Relaxed point defects in ErCuSO (R-3m)

Each is one defect in a periodic cell, named by the atoms that it adds and removes. Nearby atoms may have rearranged, and its site needn't be the most stable one. Unless it was free, the lattice is the bulk crystal's, which may come from another functional.

Er in place of one S atom (Cu14Er15O14S13, charge -1), loosely relaxed in r2SCAN:
56
Lattice="-9.3988 -3.2559 0 -7.5191 6.5117 0 -1.8798 -1.0853 -9.7786" pbc="T T T"
O -9.449 -3.349 -9.017
O -3.911 -0.066 -9.004
O -11.449 -0.02 -9.036
O -9.474 3.201 -9.005
O -15.095 -0.056 -8.93
O -7.545 -0.009 -8.909
O -13.257 3.195 -8.909
Er -11.399 -2.254 -8.557
Er -16.993 1.024 -8.488
Er -7.598 -2.199 -8.422
Er -13.233 1.032 -8.381
Er -9.51 1.042 -8.428
Er -5.704 1.058 -8.362
Er -11.332 4.277 -8.407
S -9.663 -1.119 -6.99
S -13.167 -1.298 -6.485
S -5.64 -1.075 -6.486
S -15.125 2.025 -6.477
S -11.291 2.106 -6.549
S -7.804 2.347 -6.459
Cu -9.401 4.237 -6.278
Cu -3.284 -0.369 -6.119
Cu -5.706 2.965 -5.694
Cu -13.099 3.09 -5.662
Er -9.905 -3.302 -5.587
Cu -11.217 -0.105 -5.646
Cu -7.614 0.31 -5.588
Cu -7.515 -2.024 -5.341
Cu -11.222 2.104 -4.202
Cu -5.594 -1.059 -4.087
Cu -3.775 2.058 -4.147
Cu -15.042 2.166 -4.076
Cu -9.981 5.113 -4.139
Cu -9.253 -1.031 -4.046
Cu -7.608 2.246 -4.044
S -11.275 -0.086 -3.311
S -13.143 3.219 -3.266
S -5.652 3.218 -3.289
S -3.875 0.01 -3.085
S -7.478 0.089 -3.09
S -16.996 3.065 -3.073
S -9.489 3.164 -3.144
Er -7.565 -2.224 -1.454
Er -13.209 1.039 -1.426
Er -1.992 1.006 -1.433
Er -9.485 1.057 -1.436
Er -5.678 1.06 -1.354
Er -7.608 4.239 -1.413
Er -11.336 4.301 -1.375
O -9.478 -1.169 -0.925
O -15.076 2.087 -0.899
O -5.709 -1.13 -0.81
O -11.41 2.133 -0.835
O -7.577 2.099 -0.815
O -3.81 2.185 -0.824
O -9.484 5.356 -0.814

Er in place of one S atom (Cu14Er15O14S13, charge +2, atomic moments summing to 0.7 μB), loosely relaxed in r2SCAN:
56
Lattice="-9.3988 -3.2559 0 -7.5191 6.5117 0 -1.8798 -1.0853 -9.7786" pbc="T T T"
O -9.412 -3.319 -9.004
O -15.034 -0.084 -8.963
O -11.283 -0.106 -8.964
O -7.562 -0.063 -8.962
O -13.16 3.15 -8.987
O -9.416 3.218 -8.994
O -3.79 -0.091 -8.927
Er -11.293 -2.277 -8.502
Er -7.524 -2.267 -8.47
Er -16.901 1.023 -8.461
Er -13.147 0.989 -8.398
Er -5.71 1.025 -8.374
Er -9.424 1.052 -8.421
Er -11.3 4.22 -8.431
S -9.47 -1.253 -6.617
S -5.886 -1.17 -6.556
S -15.029 1.989 -6.582
S -11.309 2.115 -6.582
S -13.169 -1.343 -6.471
S -7.684 2.214 -6.544
Cu -9.295 4.792 -6.345
Cu -3.84 -0.433 -6.21
Cu -5.72 3.066 -5.787
Cu -13.18 3.199 -5.707
Cu -7.688 0.028 -5.635
Cu -10.347 0.43 -5.462
Cu -8.353 -2.78 -5.424
Er -11.23 -2.526 -4.958
Cu -10.582 4.722 -4.383
Cu -5.578 -1.145 -4.19
Cu -13.313 -0.826 -4.2
Cu -14.812 1.891 -4.19
Cu -7.63 2.185 -4.241
Cu -11.283 2.294 -4.209
Cu -9.23 -1.058 -3.683
S -9.33 -3.334 -3.355
S -11.302 -0.094 -3.4
S -7.395 0.036 -3.281
S -13.162 3.197 -3.28
S -9.405 3.197 -3.257
S -3.775 0.047 -3.206
S -5.738 3.173 -3.236
Er -7.483 -2.233 -1.445
Er -13.174 1.021 -1.421
Er -1.923 1.007 -1.356
Er -9.399 1.066 -1.419
Er -5.64 1.052 -1.389
Er -11.272 4.25 -1.425
Er -7.532 4.283 -1.438
O -9.422 -1.162 -0.919
O -5.624 -1.149 -0.882
O -15.031 2.117 -0.896
O -11.287 2.07 -0.869
O -7.552 2.131 -0.859
O -9.405 5.372 -0.877
O -3.752 2.121 -0.839

Er in place of one S atom (Cu14Er15O14S13, charge +4, atomic moments summing to 0.6 μB), loosely relaxed in r2SCAN:
56
Lattice="-9.3988 -3.2559 0 -7.5191 6.5117 0 -1.8798 -1.0853 -9.7786" pbc="T T T"
O -9.422 -3.165 -8.979
O -15.038 0.062 -8.99
O -11.265 0.101 -8.965
O -7.531 0.109 -8.969
O -3.741 0.065 -9
O -13.18 3.307 -9.011
O -9.402 3.418 -8.943
Er -11.354 4.432 -8.588
Er -16.845 1.204 -8.526
Er -9.396 1.187 -8.505
Er -11.29 -2.078 -8.448
Er -7.524 -2.086 -8.444
Er -13.17 1.142 -8.433
Er -5.636 1.157 -8.432
S -13.156 -1.023 -6.582
S -9.447 -1 -6.611
S -5.544 -1.03 -6.622
S -15.072 2.195 -6.568
S -11.235 2.372 -6.509
S -7.599 2.415 -6.509
Cu -14.976 0.046 -5.659
Cu -13.305 3.389 -5.671
Er -9.444 4.106 -5.715
Cu -9.04 -2.951 -5.584
Cu -11.358 -0.196 -5.553
Cu -3.947 0.181 -5.645
Cu -9.271 1.105 -5.582
Cu -7.46 -0.687 -5.54
Cu -11.279 2.172 -4.206
Cu -7.494 2.214 -4.171
Cu -13.228 -0.995 -4.064
Cu -14.978 2.179 -4.124
Cu -5.58 -1.101 -4.006
Cu -9.421 -0.963 -3.945
S -3.775 0.087 -3.375
S -9.355 -3.182 -3.349
S -11.316 0.083 -3.281
S -7.479 0.087 -3.338
S -13.138 3.283 -3.304
S -9.401 3.275 -3.298
S -5.664 3.327 -3.282
Cu -9.394 5.532 -3.345
Er -13.151 1.148 -1.452
Er -7.516 -2.068 -1.447
Er -11.278 -2.024 -1.431
Er -9.4 1.159 -1.41
Er -5.63 1.176 -1.433
Er -11.365 4.369 -1.437
Er -7.448 4.427 -1.426
O -9.422 5.494 -1.008
O -9.395 -0.988 -0.882
O -5.654 -0.996 -0.875
O -11.275 2.222 -0.877
O -3.754 2.23 -0.87
O -15.014 2.268 -0.911
O -7.521 2.278 -0.9

Er in place of one S atom (Cu14Er15O14S13, charge -2, atomic moments summing to 0.7 μB), loosely relaxed in r2SCAN:
56
Lattice="-9.3988 -3.2559 0 -7.5191 6.5117 0 -1.8798 -1.0853 -9.7786" pbc="T T T"
O -9.411 -3.369 -9.068
O -11.426 -0.064 -9.004
O -7.548 -0.055 -8.96
O -3.913 -0.065 -8.999
O -15.056 -0.081 -8.943
O -9.471 3.127 -8.944
O -13.262 3.169 -8.925
Er -11.368 -2.343 -8.501
Er -7.612 -2.245 -8.477
Er -16.991 0.998 -8.414
Er -13.223 1.011 -8.363
Er -9.497 0.988 -8.402
Er -5.727 1.044 -8.379
Er -11.315 4.266 -8.371
S -9.589 -1.157 -6.932
S -5.75 -1.161 -6.567
Cu -9.503 4.939 -6.588
S -13.214 -1.152 -6.51
S -15.179 2.089 -6.494
S -11.339 2.06 -6.54
S -7.67 2.131 -6.548
Cu -3.671 -0.091 -5.911
Cu -13.167 3.114 -5.672
Cu -5.737 3.102 -5.706
Cu -11.192 -0.127 -5.642
Er -10.011 -3.206 -5.409
Cu -7.649 -1.884 -5.403
Cu -6.884 0.431 -5.378
Cu -10.304 4.813 -4.386
Cu -3.769 2.014 -4.17
Cu -11.23 2.121 -4.227
Cu -5.501 -1.208 -4.082
Cu -15.066 2.247 -4.121
Cu -7.619 2.412 -4.146
Cu -9.297 -0.963 -3.986
S -11.293 -0.088 -3.287
S -5.631 3.227 -3.291
S -7.463 0.11 -3.157
S -9.474 3.144 -3.155
S -13.135 3.158 -3.229
S -3.818 -0.021 -3.093
S -16.989 2.963 -2.962
Er -7.567 -2.278 -1.47
Er -13.201 1.024 -1.395
Er -9.476 1.022 -1.409
Er -5.667 1.033 -1.385
Er -1.96 0.982 -1.405
Er -11.312 4.271 -1.365
Er -7.589 4.193 -1.346
O -9.454 -1.184 -0.909
O -5.688 -1.153 -0.871
O -15.069 2.036 -0.862
O -7.58 2.049 -0.816
O -11.366 2.107 -0.83
O -3.813 2.157 -0.847
O -9.472 5.324 -0.776

Er in place of one Cu atom (Cu13Er15O14S14, charge +2), relaxed in r2SCAN:
56
Lattice="-9.3988 -3.2559 0 -7.5191 6.5117 0 -1.8798 -1.0853 -9.7786" pbc="T T T"
O -15.031 -0.005 -8.952
O -13.143 3.259 -8.955
O -9.392 -3.251 -8.915
O -11.273 -0.014 -8.929
O -7.534 0.015 -8.926
O -3.749 -0.026 -8.941
O -9.408 3.292 -8.939
Er -11.268 -2.159 -8.37
Er -7.514 -2.155 -8.356
Er -16.879 1.08 -8.384
Er -13.153 1.067 -8.379
Er -9.407 1.089 -8.353
Er -5.649 1.085 -8.367
Er -11.298 4.328 -8.429
S -13.151 -1.062 -6.533
S -9.401 -1.057 -6.522
S -5.647 -1.114 -6.542
S -15.007 2.147 -6.537
S -11.303 2.169 -6.541
S -7.486 2.162 -6.534
S -9.407 5.415 -6.523
Cu -9.258 -3.184 -5.749
Cu -11.281 0.008 -5.66
Cu -7.503 -0.005 -5.659
Cu -3.905 0.085 -5.733
Cu -9.397 3.074 -5.722
Cu -13.159 3.252 -5.663
Cu -5.634 3.259 -5.654
Cu -5.72 -1.144 -4.162
Cu -13.158 -0.993 -4.155
Cu -9.403 -1.01 -4.159
Cu -14.977 2.138 -4.169
Cu -11.347 2.125 -4.165
Cu -7.433 2.146 -4.156
Er -9.404 5.428 -4.026
S -9.232 -3.159 -3.262
S -3.939 0.109 -3.278
S -9.396 3.061 -3.273
S -11.281 -0.013 -3.246
S -7.523 0.01 -3.249
S -13.139 3.259 -3.248
S -5.646 3.28 -3.24
Er -7.483 -2.149 -1.358
Er -13.148 1.081 -1.405
Er -9.393 1.055 -1.365
Er -5.672 1.112 -1.358
Er -11.34 4.3 -1.357
Er -1.882 1.154 -1.349
Er -7.451 4.323 -1.347
O -9.405 5.421 -1.021
O -9.39 -1.099 -0.816
O -5.626 -1.068 -0.809
O -15.018 2.18 -0.824
O -11.267 2.16 -0.828
O -7.536 2.19 -0.809
O -3.762 2.163 -0.818

Er in place of one Cu atom (Cu13Er15O14S14, charge +1, atomic moments summing to 0.8 μB), loosely relaxed in r2SCAN:
56
Lattice="-9.3988 -3.2559 0 -7.5191 6.5117 0 -1.8798 -1.0853 -9.7786" pbc="T T T"
O -15.011 0.025 -8.961
O -9.379 3.247 -8.965
O -9.403 -3.259 -8.939
O -11.278 -0.018 -8.941
O -7.541 0.015 -8.912
O -3.77 -0.014 -8.929
O -13.147 3.276 -8.935
Er -11.271 -2.177 -8.376
Er -16.871 1.071 -8.419
Er -13.145 1.081 -8.39
Er -9.413 1.084 -8.361
Er -5.649 1.108 -8.355
Er -11.257 4.325 -8.41
Er -7.534 -2.166 -8.347
S -9.257 5.321 -6.658
S -13.149 -1.05 -6.552
S -5.653 -1.112 -6.556
S -9.406 -1.061 -6.516
S -14.985 2.143 -6.531
S -7.459 2.14 -6.531
S -11.296 2.168 -6.533
Cu -3.909 0.095 -5.829
Cu -9.227 -3.186 -5.737
Cu -9.363 3.048 -5.733
Cu -11.293 0.001 -5.644
Cu -7.488 -0.023 -5.64
Cu -5.617 3.245 -5.633
Cu -13.16 3.282 -5.637
Cu -5.557 -1.069 -4.154
Cu -15.014 2.139 -4.154
Cu -11.347 2.137 -4.152
Er -9.565 5.51 -4.189
Cu -9.387 -0.99 -4.136
Cu -3.731 2.067 -4.147
Cu -7.454 2.157 -4.135
S -9.324 -3.184 -3.288
S -11.303 -0.015 -3.258
S -7.503 0.008 -3.259
S -9.409 3.14 -3.29
S -13.158 3.287 -3.259
S -5.617 3.262 -3.26
S -3.935 0.097 -2.96
Er -7.514 -2.152 -1.381
Er -13.144 1.103 -1.417
Er -9.404 1.061 -1.391
Er -7.479 4.318 -1.387
Er -5.681 1.115 -1.322
Er -1.923 1.139 -1.334
Er -11.341 4.348 -1.334
O -15.033 2.178 -0.867
O -9.367 5.408 -0.914
O -9.405 -1.097 -0.825
O -5.68 -1.091 -0.781
O -11.258 2.175 -0.84
O -7.564 2.184 -0.823
O -3.777 2.224 -0.787

Cu in place of one O atom (Cu15Er14O13S14, charge +1), relaxed in r2SCAN:
56
Lattice="-9.3988 -3.2559 0 -7.5191 6.5117 0 -1.8798 -1.0853 -9.7786" pbc="T T T"
O -3.76 -0.009 -8.968
O -13.164 3.257 -8.959
O -9.411 3.262 -8.969
O -9.427 -3.255 -8.905
O -15.034 -0.003 -8.891
O -11.265 0.037 -8.902
O -7.503 -0.022 -8.901
Er -11.289 4.337 -8.408
Er -11.277 -2.152 -8.331
Er -7.537 -2.172 -8.32
Er -16.907 1.09 -8.331
Er -13.15 1.073 -8.322
Er -9.388 1.08 -8.322
Er -5.651 1.078 -8.324
S -9.422 5.419 -6.587
S -13.143 -1.093 -6.49
S -9.401 -1.085 -6.486
S -5.637 -1.097 -6.506
S -15.044 2.162 -6.486
S -11.28 2.202 -6.51
S -7.524 2.165 -6.487
Cu -13.171 3.263 -5.655
Cu -9.371 -3.231 -5.648
Cu -11.264 0.036 -5.644
Cu -7.512 -0.012 -5.614
Cu -3.807 0.007 -5.65
Cu -9.397 3.22 -5.633
Cu -5.637 3.245 -5.646
Cu -9.394 5.438 -4.392
Cu -13.077 -1.114 -4.105
Cu -9.412 -1.098 -4.092
Cu -5.622 -1.098 -4.105
Cu -15.098 2.113 -4.106
Cu -7.526 2.173 -4.094
Cu -11.3 2.265 -4.104
S -11.255 0.087 -3.268
S -13.238 3.241 -3.271
S -5.586 3.194 -3.27
S -9.444 -3.272 -3.235
S -7.52 -0.002 -3.249
S -3.729 -0.028 -3.233
S -9.394 3.304 -3.23
Cu -9.41 5.41 -2.02
Er -7.576 -2.158 -1.364
Er -11.283 -1.883 -1.375
Er -5.618 1.034 -1.363
Er -13.155 1.083 -1.367
Er -9.364 1.136 -1.363
Er -11.543 4.189 -1.367
Er -7.261 4.199 -1.371
O -5.724 -1.1 -0.785
O -9.376 -1.003 -0.79
O -11.295 2.105 -0.787
O -7.461 2.109 -0.788
O -14.972 2.189 -0.792
O -3.805 2.21 -0.792

Cu in place of one O atom (Cu15Er14O13S14, charge +3), loosely relaxed in r2SCAN:
56
Lattice="-9.3988 -3.2559 0 -7.5191 6.5117 0 -1.8798 -1.0853 -9.7786" pbc="T T T"
O -3.766 -0.075 -9.017
O -13.114 3.28 -9.003
O -9.483 3.281 -9.024
O -9.419 -3.249 -8.918
O -15.03 -0.008 -8.898
O -11.266 0.038 -8.903
O -7.509 -0.019 -8.903
Er -11.275 -2.153 -8.362
Er -16.915 1.091 -8.371
Er -7.529 -2.164 -8.337
Er -13.145 1.079 -8.342
Er -9.396 1.082 -8.341
Er -5.649 1.064 -8.344
Er -11.303 4.331 -8.299
S -9.406 5.431 -6.649
S -13.139 -1.107 -6.474
S -9.408 -1.084 -6.469
S -5.65 -1.086 -6.467
S -15.031 2.151 -6.493
S -11.286 2.183 -6.454
S -7.528 2.173 -6.49
Cu -9.32 -3.217 -5.709
Cu -11.272 0.013 -5.671
Cu -3.811 0.005 -5.684
Cu -9.396 3.194 -5.703
Cu -5.631 3.233 -5.697
Cu -13.177 3.273 -5.67
Cu -7.536 0.014 -5.637
Cu -9.344 5.437 -4.553
Cu -13.052 -1.129 -4.118
Cu -9.421 -1.091 -4.103
Cu -5.623 -1.098 -4.092
Cu -15.116 2.09 -4.12
Cu -7.512 2.203 -4.122
Cu -11.307 2.272 -4.108
S -7.525 0.015 -3.265
S -11.258 0.091 -3.283
S -13.251 3.238 -3.278
S -5.571 3.192 -3.3
S -9.454 -3.281 -3.236
S -3.708 -0.034 -3.23
S -9.392 3.335 -3.243
Cu -9.41 5.421 -2.295
Er -7.576 -2.141 -1.363
Er -11.285 -1.868 -1.409
Er -5.63 1.033 -1.36
Er -13.156 1.075 -1.372
Er -9.359 1.133 -1.361
Er -11.545 4.187 -1.409
Er -7.248 4.187 -1.414
O -5.707 -1.11 -0.798
O -9.392 -0.998 -0.806
O -11.298 2.117 -0.806
O -7.459 2.121 -0.802
O -14.979 2.182 -0.815
O -3.801 2.204 -0.806

Cu in place of one O atom (Cu15Er14O13S14, charge -1), loosely relaxed in r2SCAN:
56
Lattice="-9.3988 -3.2559 0 -7.5191 6.5117 0 -1.8798 -1.0853 -9.7786" pbc="T T T"
O -3.735 0.022 -8.993
O -9.414 3.253 -8.988
O -9.48 -3.229 -8.913
O -15.055 -0.094 -8.9
O -11.23 0.02 -8.912
O -7.502 0.012 -8.923
O -13.139 3.26 -8.942
Er -11.265 4.351 -8.506
Er -7.553 -2.216 -8.371
Er -11.283 -2.143 -8.361
Er -5.639 1.047 -8.373
Er -16.867 1.112 -8.404
Er -13.189 1.077 -8.368
Er -9.383 1.093 -8.366
S -15.047 2.155 -6.553
S -11.271 2.184 -6.555
S -9.4 5.416 -6.569
S -13.15 -1.085 -6.51
S -9.387 -1.067 -6.526
S -5.615 -1.095 -6.549
S -7.519 2.174 -6.519
Cu -9.365 -3.218 -5.682
Cu -11.267 0.032 -5.663
Cu -5.639 3.25 -5.66
Cu -13.159 3.256 -5.713
Cu -7.478 -0.006 -5.648
Cu -3.752 -0.013 -5.644
Cu -9.405 3.242 -5.649
Cu -9.313 5.448 -4.264
Cu -15.12 2.12 -4.157
Cu -13.081 -1.116 -4.122
Cu -5.595 -1.107 -4.107
Cu -9.384 -1.046 -4.127
Cu -7.54 2.196 -4.121
Cu -11.286 2.277 -4.12
S -13.248 3.219 -3.358
S -9.384 -3.213 -3.305
S -7.485 0.011 -3.291
S -3.724 -0.016 -3.256
S -11.256 0.092 -3.304
S -5.595 3.227 -3.296
S -9.41 3.304 -3.246
Cu -9.672 5.355 -1.805
Er -7.495 -2.235 -1.357
Er -11.225 -1.909 -1.425
Er -9.316 1.111 -1.388
Er -5.588 1.086 -1.397
Er -13.166 1.161 -1.35
Er -7.38 4.252 -1.442
Er -11.742 4.051 -1.266
O -9.34 -1.015 -0.829
O -5.748 -0.976 -0.803
O -11.19 1.998 -0.793
O -15.082 2.114 -0.839
O -7.447 2.138 -0.827
O -3.771 2.219 -0.843

Cu in place of one O atom (Cu15Er14O13S14, charge -3), loosely relaxed in r2SCAN:
56
Lattice="-9.3988 -3.2559 0 -7.5191 6.5117 0 -1.8798 -1.0853 -9.7786" pbc="T T T"
O -9.42 -3.247 -8.925
O -15.03 -0.016 -8.937
O -11.245 -0.029 -8.932
O -7.542 0.018 -8.942
O -3.737 0.212 -8.926
O -13.434 3.103 -8.926
O -9.176 3.195 -8.92
Er -11.279 4.343 -8.522
Er -11.257 -2.164 -8.376
Er -7.541 -2.135 -8.405
Er -13.12 1.047 -8.403
Er -16.872 1.111 -8.371
Er -9.423 1.107 -8.421
Er -5.666 1.057 -8.412
S -5.622 -1.101 -6.609
S -11.28 2.197 -6.62
S -13.157 -1.076 -6.527
S -9.386 -1.062 -6.543
S -7.494 2.149 -6.525
S -15.05 2.161 -6.518
S -9.412 5.411 -6.537
Cu -11.278 0.039 -5.696
Cu -7.471 -0.025 -5.651
Cu -3.757 -0.01 -5.656
Cu -9.392 3.241 -5.657
Cu -13.167 3.264 -5.712
Cu -9.436 -3.246 -5.649
Cu -5.644 3.262 -5.649
Cu -13.116 -1.115 -4.151
Cu -5.634 -1.102 -4.159
Cu -11.303 2.233 -4.192
Cu -9.387 -1.065 -4.141
Cu -15.096 2.148 -4.138
Cu -7.529 2.152 -4.137
Cu -9.384 5.418 -3.972
S -13.219 3.24 -3.354
S -9.392 -3.213 -3.331
S -7.501 -0.006 -3.3
S -3.78 -0.011 -3.338
S -11.265 0.066 -3.347
S -9.397 3.238 -3.337
S -5.602 3.221 -3.308
Er -7.649 -2.194 -1.394
Er -11.257 -1.883 -1.36
Er -5.539 0.992 -1.407
Er -13.158 1.078 -1.43
Er -9.342 1.22 -1.402
Er -7.279 4.221 -1.352
Er -11.582 4.165 -1.325
Cu -9.458 5.406 -1.235
O -5.82 -1.098 -0.853
O -11.312 2.021 -0.856
O -7.406 2.067 -0.864
O -3.819 2.259 -0.862
O -9.339 -0.936 -0.849
O -14.915 2.211 -0.838

Cu in place of one O atom (Cu15Er14O13S14, charge +2, atomic moments summing to 0.8 μB), relaxed in r2SCAN:
56
Lattice="-9.3988 -3.2559 0 -7.5191 6.5117 0 -1.8798 -1.0853 -9.7786" pbc="T T T"
O -3.762 -0.044 -9.005
O -13.135 3.274 -8.994
O -9.452 3.276 -9.009
O -9.425 -3.253 -8.922
O -15.033 -0.004 -8.905
O -11.267 0.04 -8.913
O -7.505 -0.021 -8.911
Er -11.275 -2.149 -8.358
Er -16.909 1.088 -8.364
Er -7.536 -2.169 -8.34
Er -13.152 1.077 -8.344
Er -9.391 1.082 -8.344
Er -5.65 1.075 -8.346
Er -11.295 4.336 -8.349
S -9.417 5.418 -6.633
S -13.143 -1.099 -6.492
S -9.407 -1.081 -6.488
S -5.639 -1.092 -6.499
S -15.042 2.154 -6.499
S -11.289 2.19 -6.494
S -7.524 2.167 -6.501
Cu -9.337 -3.215 -5.692
Cu -11.274 0.026 -5.667
Cu -3.803 0.007 -5.67
Cu -9.398 3.196 -5.689
Cu -5.634 3.235 -5.683
Cu -13.18 3.267 -5.676
Cu -7.521 -0.003 -5.638
Cu -9.343 5.428 -4.495
Cu -13.063 -1.12 -4.119
Cu -9.414 -1.09 -4.106
Cu -5.62 -1.1 -4.11
Cu -15.104 2.097 -4.121
Cu -7.516 2.191 -4.118
Cu -11.304 2.271 -4.117
S -7.519 0.006 -3.268
S -11.257 0.091 -3.284
S -13.247 3.239 -3.285
S -5.577 3.194 -3.291
S -9.449 -3.275 -3.245
S -3.715 -0.032 -3.241
S -9.395 3.317 -3.246
Cu -9.414 5.414 -2.182
Er -7.576 -2.153 -1.373
Er -11.284 -1.867 -1.404
Er -5.62 1.034 -1.37
Er -13.155 1.083 -1.376
Er -9.362 1.137 -1.373
Er -11.555 4.185 -1.399
Er -7.253 4.192 -1.405
O -5.72 -1.104 -0.801
O -9.381 -0.999 -0.809
O -11.296 2.113 -0.807
O -7.458 2.114 -0.806
O -14.977 2.183 -0.813
O -3.802 2.211 -0.809

Cu in place of one O atom (Cu15Er14O13S14, charge -2, atomic moments summing to 0.7 μB), relaxed in r2SCAN:
56
Lattice="-9.3988 -3.2559 0 -7.5191 6.5117 0 -1.8798 -1.0853 -9.7786" pbc="T T T"
O -3.752 0.11 -8.957
O -9.439 -3.25 -8.929
O -15.033 -0.022 -8.929
O -11.247 -0.003 -8.928
O -7.506 0.001 -8.94
O -13.358 3.154 -8.929
O -9.231 3.199 -8.931
Er -11.285 4.33 -8.557
Er -11.283 -2.17 -8.384
Er -7.557 -2.152 -8.374
Er -16.886 1.104 -8.355
Er -13.14 1.051 -8.372
Er -9.393 1.082 -8.394
Er -5.645 1.064 -8.403
S -5.625 -1.099 -6.599
S -11.263 2.202 -6.589
S -13.152 -1.078 -6.543
S -9.397 -1.067 -6.546
S -15.048 2.161 -6.531
S -7.508 2.156 -6.508
S -9.418 5.419 -6.547
Cu -9.437 -3.251 -5.67
Cu -11.276 0.045 -5.691
Cu -7.483 -0.019 -5.653
Cu -3.762 -0.009 -5.668
Cu -13.163 3.263 -5.713
Cu -5.643 3.261 -5.664
Cu -9.387 3.285 -5.63
Cu -13.105 -1.092 -4.174
Cu -9.388 -1.05 -4.158
Cu -11.279 2.258 -4.16
Cu -5.642 -1.103 -4.148
Cu -15.101 2.133 -4.137
Cu -7.542 2.196 -4.12
Cu -9.38 5.467 -3.983
S -9.374 -3.194 -3.352
S -13.228 3.236 -3.357
S -7.509 0.019 -3.294
S -3.791 0.015 -3.349
S -11.26 0.074 -3.332
S -5.589 3.222 -3.314
S -9.403 3.301 -3.263
Er -7.645 -2.185 -1.397
Er -11.253 -1.968 -1.414
Er -5.557 1.013 -1.413
Er -13.138 1.073 -1.418
Er -9.348 1.188 -1.395
Er -7.211 4.212 -1.357
Cu -9.456 5.306 -1.369
Er -11.65 4.151 -1.331
O -3.789 2.236 -0.863
O -5.811 -1.082 -0.827
O -9.375 -0.958 -0.849
O -11.292 2.029 -0.823
O -7.421 2.065 -0.843
O -14.912 2.21 -0.823

Cu in place of one S atom (Cu15Er14O14S13, charge +1), loosely relaxed in r2SCAN:
56
Lattice="-9.3988 -3.2559 0 -7.5191 6.5117 0 -1.8798 -1.0853 -9.7786" pbc="T T T"
O -9.417 -3.268 -8.95
O -15.032 -0.01 -8.961
O -11.278 0.009 -8.958
O -3.732 -0.011 -8.952
O -13.167 3.256 -8.96
O -7.522 0.003 -8.949
O -9.398 3.288 -8.949
Er -7.528 -2.172 -8.388
Er -11.273 -2.141 -8.415
Er -16.891 1.072 -8.414
Er -13.159 1.087 -8.399
Er -9.396 1.099 -8.387
Er -5.628 1.073 -8.387
Er -11.301 4.334 -8.416
S -13.116 -1.114 -6.519
S -9.428 -1.104 -6.525
S -5.633 -1.083 -6.524
S -15.055 2.134 -6.52
S -11.258 2.206 -6.524
S -7.538 2.187 -6.52
Cu -9.384 5.461 -6.366
Cu -11.275 0.05 -5.672
Cu -7.542 -0.004 -5.69
Cu -5.606 3.208 -5.678
Cu -13.179 3.252 -5.67
Cu -9.283 -3.192 -5.603
Cu -3.849 0.038 -5.607
Cu -9.388 3.208 -5.612
Cu -13.151 -1.052 -4.112
Cu -5.682 -1.097 -4.123
Cu -9.395 -1.04 -4.122
Cu -15.006 2.142 -4.117
Cu -7.483 2.149 -4.125
Cu -11.302 2.171 -4.115
Cu -9.4 5.43 -4.01
S -9.4 -3.253 -3.289
S -11.273 0.011 -3.269
S -7.522 0.009 -3.27
S -3.765 0.003 -3.289
S -13.159 3.265 -3.273
S -9.39 3.261 -3.292
S -5.636 3.253 -3.268
Er -7.514 -2.16 -1.418
Er -13.146 1.081 -1.43
Er -9.39 1.096 -1.422
Er -5.648 1.097 -1.405
Er -1.877 1.09 -1.42
Er -11.302 4.338 -1.424
Er -7.505 4.348 -1.418
O -9.399 -1.075 -0.858
O -15.024 2.171 -0.857
O -11.27 2.175 -0.85
O -9.41 5.415 -0.861
O -5.648 -1.08 -0.838
O -7.519 2.19 -0.84
O -3.751 2.156 -0.84

Cu in place of one S atom (Cu15Er14O14S13, charge -1), loosely relaxed in r2SCAN:
56
Lattice="-9.3988 -3.2559 0 -7.5191 6.5117 0 -1.8798 -1.0853 -9.7786" pbc="T T T"
O -9.305 -3.195 -9.012
O -11.293 0.028 -8.952
O -3.85 0.071 -9.002
O -9.402 3.154 -8.999
O -15.026 0.017 -8.94
O -7.507 -0.002 -8.94
O -13.155 3.245 -8.948
Er -11.274 -2.27 -8.425
Er -7.476 -2.168 -8.393
Er -9.409 1.048 -8.389
Er -17.003 1.141 -8.424
Er -13.154 1.092 -8.376
Er -5.655 1.12 -8.381
Er -11.175 4.396 -8.411
Cu -9.384 5.449 -6.615
S -9.425 -1.15 -6.511
S -13.113 -1.142 -6.498
S -5.602 -1.059 -6.5
S -15.075 2.145 -6.504
S -11.244 2.212 -6.499
S -7.583 2.205 -6.497
Cu -11.264 0.044 -5.674
Cu -7.548 -0.004 -5.696
Cu -5.609 3.202 -5.685
Cu -13.186 3.259 -5.673
Cu -9.377 -3.267 -5.559
Cu -3.744 -0.035 -5.566
Cu -9.413 3.318 -5.563
Cu -9.398 5.424 -4.237
Cu -13.151 -1.09 -4.118
Cu -9.398 -1.081 -4.122
Cu -5.647 -1.075 -4.12
Cu -15.028 2.167 -4.11
Cu -11.282 2.184 -4.116
Cu -7.527 2.17 -4.125
S -11.276 0.014 -3.265
S -7.527 0.004 -3.279
S -13.154 3.271 -3.265
S -5.643 3.258 -3.278
S -9.413 -3.261 -3.211
S -3.75 0.006 -3.194
S -9.399 3.251 -3.183
Er -7.498 -2.151 -1.429
Er -13.164 1.107 -1.395
Er -9.404 1.092 -1.394
Er -5.627 1.086 -1.411
Er -1.9 1.102 -1.426
Er -7.524 4.32 -1.43
Er -11.255 4.352 -1.393
O -9.395 -1.093 -0.856
O -5.6 -1.066 -0.854
O -7.502 2.114 -0.853
O -15.045 2.176 -0.856
O -11.292 2.167 -0.831
O -3.801 2.219 -0.849
O -9.372 5.442 -0.84
